Relaxed structures from a DFT study of perovskite CaTiO3 with 1 Mg for Ti and 2 La for Ca in 8 formula units; lowest arrangement found, stress-free

They can include metastable forms, forms that only their symmetry keeps from distorting, and reference structures, such as a clean host or a free molecule. Many lattices were held, and may come from another functional. Learned potentials proposed many of the starting structures, and made any amorphous part.

A crystal, started in the perovskite structure (6 Ca, 2 La, 1 Mg, 24 O and 7 Ti atoms), loosely relaxed in PBEsol with the lattice free:
40
Lattice="7.6992 -0.0029 -0.0551 -0.0029 7.6658 0.0017 -0.0551 0.0017 7.6748" pbc="T T T"
La 7.561 0.036 0.012
O 1.659 1.653 -0.003
O 6.153 2.207 0.014
Ca 3.669 0.024 0.057
O 5.524 7.646 1.503
O 3.859 2.25 1.573
O 3.875 5.407 1.571
O 1.518 3.839 1.703
Ti 5.729 1.97 1.839
Ti 5.703 5.714 1.829
Ti 1.883 1.961 1.898
Ti 1.857 5.748 1.924
O 2.311 7.661 2.069
O 0.047 1.576 2.203
O 6.027 3.85 2.224
O 0.032 6.116 2.186
Ca 3.99 3.822 3.618
O 5.495 1.631 3.7
Ca 0.114 3.787 3.745
O 2.262 2.206 3.794
O 2.25 5.46 3.8
O 5.494 6.016 3.753
Ca 7.444 0.058 3.915
La 3.78 0.047 3.996
O 1.61 7.638 5.404
O 0.06 2.224 5.459
O 5.328 3.9 5.482
O -0.006 5.395 5.463
Mg 5.749 1.944 5.694
Ti 1.9 1.976 5.725
Ti 1.901 5.74 5.738
Ti 5.763 5.681 5.683
O 6.073 7.588 5.853
O 3.744 1.56 6.003
O 3.802 6.091 5.991
O 2.15 3.846 6.096
Ca 0.07 3.8 7.436
Ca 4.031 3.774 7.451
O 6.081 5.453 7.621
O 1.607 6.03 7.652

A crystal, started in the perovskite structure (6 Ca, 2 La, 1 Mg, 24 O and 7 Ti atoms), relaxed in PBEsol with the lattice free:
40
Lattice="7.6842 -0.056 -0.0003 -0.056 7.7045 0.001 -0.0003 0.001 7.6586" pbc="T T T"
O 1.526 1.7 0.009
O 5.404 5.457 0.015
O 5.887 2.26 0.067
O 3.79 1.586 1.611
O 2.174 3.892 1.557
O -0.005 5.52 1.634
O 6.004 7.655 1.553
Ti 1.915 1.822 1.926
Ti 5.711 1.792 1.913
Ti 1.911 5.739 1.897
Ti 5.652 5.738 1.909
O 7.661 2.185 2.152
O 3.817 6.11 2.213
O 1.61 0.022 2.267
O 5.47 3.855 2.252
O 5.539 1.519 3.75
O 2.217 2.215 3.803
O 1.736 5.414 3.815
O 6.102 5.996 3.808
Ca 3.664 0.138 3.853
Ca 7.502 0.156 3.894
La 7.489 3.874 3.859
Ca 3.735 3.973 3.875
O 1.609 0.004 5.387
O 5.48 3.903 5.414
O 3.806 6.115 5.443
O 0.042 2.264 5.489
Ti 1.93 1.834 5.74
Mg 5.716 1.863 5.738
Ti 5.686 5.793 5.726
Ti 1.931 5.768 5.771
O 3.737 1.592 6.04
O 0.009 5.503 6
O 2.195 3.901 6.065
O 6.031 7.589 6.081
Ca 3.956 3.567 7.604
La 0.045 3.709 7.632
Ca 0.051 7.522 7.632
Ca 4.043 7.592 7.601
O 2.107 6.212 7.653

A crystal, started in the perovskite structure (6 Ca, 2 La, 1 Mg, 24 O and 7 Ti atoms), relaxed in r2SCAN+rVV10 with the lattice free:
40
Lattice="7.6929 -0.0465 0.0002 -0.0464 7.7109 0.0002 0.0001 0.0002 7.6739" pbc="T T T"
O 1.549 1.701 0.008
O 5.423 5.475 0.016
O 5.894 2.239 0.063
O 3.798 1.591 1.624
O 2.181 3.897 1.572
O -0.002 5.532 1.644
O 6.015 7.667 1.571
Ti 1.922 1.827 1.928
Ti 5.714 1.81 1.921
Ti 1.925 5.754 1.9
Ti 5.672 5.761 1.913
O 7.675 2.181 2.15
O 5.484 3.859 2.238
O 3.828 6.116 2.211
O 1.616 0.022 2.266
O 5.55 1.546 3.76
O 2.212 2.216 3.809
O 1.747 5.432 3.823
O 6.096 6.004 3.817
Ca 3.685 0.137 3.865
Ca 7.517 0.156 3.902
La 7.517 3.874 3.87
Ca 3.754 3.968 3.883
O 1.622 0.002 5.404
O 5.501 3.907 5.448
O 0.041 2.24 5.505
O 3.816 6.113 5.462
Mg 5.725 1.868 5.749
Ti 5.701 5.807 5.741
Ti 1.941 1.844 5.752
Ti 1.941 5.786 5.778
O 3.748 1.604 6.034
O 0.013 5.522 6.006
O 2.192 3.902 6.063
O 6.032 7.605 6.08
Ca 3.963 3.586 7.615
La 0.031 3.719 7.644
Ca 0.051 7.549 7.645
Ca 4.05 7.614 7.616
O 2.115 6.209 7.668

A crystal, started in the perovskite structure (6 Ca, 2 La, 1 Mg, 24 O and 7 Ti atoms), relaxed in LDA with the lattice free:
40
Lattice="7.6157 -0.0591 0.0007 -0.0593 7.6142 0.0008 0.0007 0.0008 7.5886" pbc="T T T"
O 1.511 1.672 0.01
O 5.349 5.375 0.013
O 5.827 2.217 0.062
O 2.151 3.83 1.544
O 5.948 7.552 1.53
O 3.754 1.545 1.596
O -0.013 5.451 1.622
Ti 1.903 1.826 1.9
Ti 5.648 1.794 1.905
Ti 1.9 5.705 1.879
Ti 5.62 5.69 1.89
O 7.589 2.137 2.138
O 5.417 3.786 2.233
O 3.779 6.03 2.205
O 1.593 0.01 2.259
O 5.483 1.476 3.723
Ca 3.616 0.146 3.817
O 2.204 2.198 3.771
La 7.427 3.824 3.824
Ca 3.699 3.956 3.833
O 1.722 5.344 3.785
O 6.048 5.921 3.775
Ca 7.435 0.165 3.858
O 1.595 -0.004 5.328
O 0.034 2.216 5.435
O 5.424 3.841 5.363
O 3.77 6.04 5.386
Ti 1.922 1.843 5.687
Mg 5.661 1.831 5.684
Ti 1.908 5.73 5.704
Ti 5.637 5.719 5.678
O 0.003 5.439 5.945
O 3.708 1.553 5.991
O 2.169 3.839 6.012
O 5.978 7.498 6.038
Ca 3.921 3.523 7.53
Ca 4.023 7.5 7.533
La 0.039 3.669 7.561
O 2.089 6.143 7.586
Ca 0.051 7.445 7.561
